Relaxed structures from a DFT study of Tl on Ga's site at the intrinsic stacking fault on (111) in GaSb (F-43m)

They can include metastable forms and reference structures, such as a clean host or a free molecule. Learned potentials proposed many of the starting structures, and made any amorphous part.

A guest at one site (Ga95Sb96Tl), relaxed in r2SCAN:
192
Lattice="13.009 -7.5107 0 0 15.0215 0 0 0 28.3559" pbc="T T T"
Sb 6.502 -3.754 2.639
Sb 10.839 -3.756 2.639
Sb 4.335 0.002 2.64
Sb 8.672 0 2.641
Sb 2.169 3.754 2.64
Sb 6.506 3.757 2.639
Sb 10.842 3.755 2.64
Sb -0.001 7.509 2.639
Sb 4.336 7.511 2.641
Sb 8.673 7.513 2.639
Sb 2.166 11.266 2.64
Sb -0.001 0 2.809
Ga 8.67 -5.005 3.525
Ga 10.84 -1.253 3.525
Ga 6.503 -1.25 3.525
Ga 4.338 2.506 3.525
Ga 8.674 2.505 3.526
Ga 2.168 6.258 3.525
Ga 6.506 6.261 3.526
Ga 0 10.012 3.525
Ga 4.335 10.016 3.525
Ga 2.19 -1.264 3.565
Ga 0 2.53 3.565
Ga 10.818 6.247 3.565
Sb 8.673 -5.007 6.18
Sb 2.185 -1.261 6.213
Sb 6.506 -1.253 6.182
Sb 10.842 -1.25 6.182
Sb 0 2.523 6.212
Sb 4.337 2.504 6.181
Sb 8.671 2.504 6.182
Sb 10.825 6.25 6.212
Sb 2.168 6.261 6.182
Sb 6.504 6.258 6.182
Sb 0 10.014 6.181
Sb 4.338 10.014 6.182
Ga 10.839 -6.257 7.07
Ga 4.351 -2.511 7.085
Ga 8.675 -2.503 7.064
Ga 2.171 1.254 7.07
Ga 6.504 1.251 7.065
Ga 10.84 1.254 7.064
Ga 0.001 5.023 7.085
Ga 4.335 5.008 7.064
Ga 8.66 5 7.085
Ga 2.17 8.764 7.064
Ga 6.506 8.762 7.064
Ga 0 12.516 7.07
Sb 10.84 -6.258 9.722
Sb 4.343 -2.507 9.732
Sb 8.674 -2.504 9.718
Sb 2.17 1.253 9.722
Sb 6.505 1.251 9.718
Sb 10.841 1.252 9.718
Sb 0.001 5.015 9.732
Sb 4.336 5.007 9.718
Sb 8.666 5.003 9.732
Sb 2.169 8.763 9.718
Sb 6.505 8.762 9.718
Sb 0 12.516 9.722
Ga 6.511 -3.758 10.613
Ga 10.841 -3.754 10.608
Ga 0.001 0 10.605
Ga 4.339 0 10.608
Ga 8.674 0 10.605
Ga 2.17 3.757 10.608
Ga 6.5 3.752 10.613
Ga 10.841 3.754 10.608
Ga 0.001 7.518 10.613
Ga 4.337 7.511 10.605
Ga 8.672 7.511 10.608
Ga 2.17 11.265 10.608
Sb 6.507 -3.757 13.28
Sb 10.84 -3.756 13.275
Sb 0 0 13.274
Sb 4.337 0.001 13.276
Sb 8.673 0 13.274
Sb 2.17 3.755 13.276
Sb 6.502 3.754 13.28
Sb 10.842 3.755 13.276
Sb 0 7.514 13.28
Sb 4.337 7.511 13.274
Sb 8.673 7.512 13.276
Sb 2.168 11.265 13.276
Ga 10.841 -6.26 14.167
Ga 4.336 -2.504 14.162
Ga 8.673 -2.503 14.169
Ga 6.505 1.25 14.169
Ga 2.167 1.251 14.167
Ga 10.839 1.252 14.169
Ga 0 5.006 14.162
Ga 4.335 5.008 14.169
Ga 8.673 5.007 14.162
Ga 2.169 8.762 14.169
Ga 6.504 8.76 14.169
Ga 0 12.518 14.167
Sb 10.843 -6.258 16.834
Sb 4.335 -2.501 16.828
Sb 8.674 -2.502 16.835
Sb 2.169 1.253 16.834
Sb 6.506 1.252 16.836
Sb 10.842 1.252 16.835
Sb 0.001 5.005 16.828
Sb 4.338 5.009 16.835
Sb 8.677 5.01 16.828
Sb 2.17 8.763 16.836
Sb 6.505 8.763 16.835
Sb 0.001 12.519 16.834
Ga 6.502 -3.751 17.713
Ga 10.844 -3.754 17.719
Ga 0.002 0.001 17.723
Ga 4.338 0.001 17.72
Ga 8.674 0.001 17.724
Ga 2.169 3.757 17.72
Ga 6.511 3.759 17.714
Ga 10.842 3.757 17.72
Ga 0.002 7.507 17.713
Ga 4.338 7.512 17.724
Ga 8.675 7.511 17.719
Ga 2.17 11.268 17.72
Sb 10.84 -3.756 20.37
Sb 6.494 -3.749 20.362
Sb 0 0 20.375
Sb 4.335 0.002 20.371
Sb 8.672 0.001 20.375
Sb 2.168 3.755 20.371
Sb 6.514 3.762 20.363
Sb 10.842 3.756 20.371
Sb 0 7.5 20.362
Sb 4.336 7.511 20.375
Sb 8.673 7.512 20.37
Sb 2.166 11.267 20.371
Ga 8.661 -5 21.234
Ga 4.348 2.511 21.235
Ga 0 10.001 21.235
Ga 2.168 -1.251 21.259
Ga 10.84 -1.254 21.255
Ga 6.502 -1.249 21.255
Ga 0 2.504 21.258
Ga 8.676 2.505 21.255
Ga 2.169 6.257 21.255
Ga 6.507 6.262 21.255
Ga 10.841 6.26 21.259
Ga 4.333 10.016 21.255
Sb 8.651 -4.995 23.882
Sb 2.168 -1.252 23.914
Sb 10.839 -1.255 23.91
Sb 6.501 -1.248 23.91
Sb -0.001 2.505 23.913
Sb 4.355 2.516 23.883
Sb 8.675 2.505 23.91
Sb 2.169 6.256 23.91
Sb 6.506 6.263 23.91
Sb 10.839 6.259 23.914
Sb -0.001 9.992 23.883
Sb 4.331 10.016 23.91
Ga 10.815 -6.243 24.759
Ga 4.336 -2.503 24.797
Ga 8.668 -2.501 24.794
Ga 10.84 1.248 24.794
Ga 2.192 1.267 24.76
Ga 6.508 1.255 24.794
Ga 0 5.009 24.797
Ga 4.34 5.01 24.794
Ga 8.672 5.008 24.797
Ga 2.167 8.759 24.794
Ga 6.5 8.766 24.794
Ga -0.001 12.49 24.76
Sb 10.703 -6.18 27.396
Sb 2.303 1.331 27.397
Sb 13.007 4.85 27.397
Sb 4.33 -2.5 27.453
Sb 8.65 -2.485 27.45
Sb 13.008 -2.509 27.452
Sb 10.834 1.224 27.451
Sb 6.529 1.262 27.451
Sb 4.357 5.026 27.451
Sb 8.676 5.011 27.452
Sb 2.171 8.736 27.451
Sb 6.476 8.773 27.45
Ga 6.496 -3.751 28.34
Ga 10.816 -3.719 28.338
Tl -0.001 0 28.34
Ga 4.379 0.004 28.339
Ga 8.671 0.001 28.342
Ga 10.82 3.716 28.339
Ga 2.191 3.793 28.339
Ga 6.511 3.761 28.34
Ga -0.001 7.503 28.34
Ga 4.335 7.512 28.342
Ga 8.628 7.515 28.338
Ga 2.187 11.228 28.339
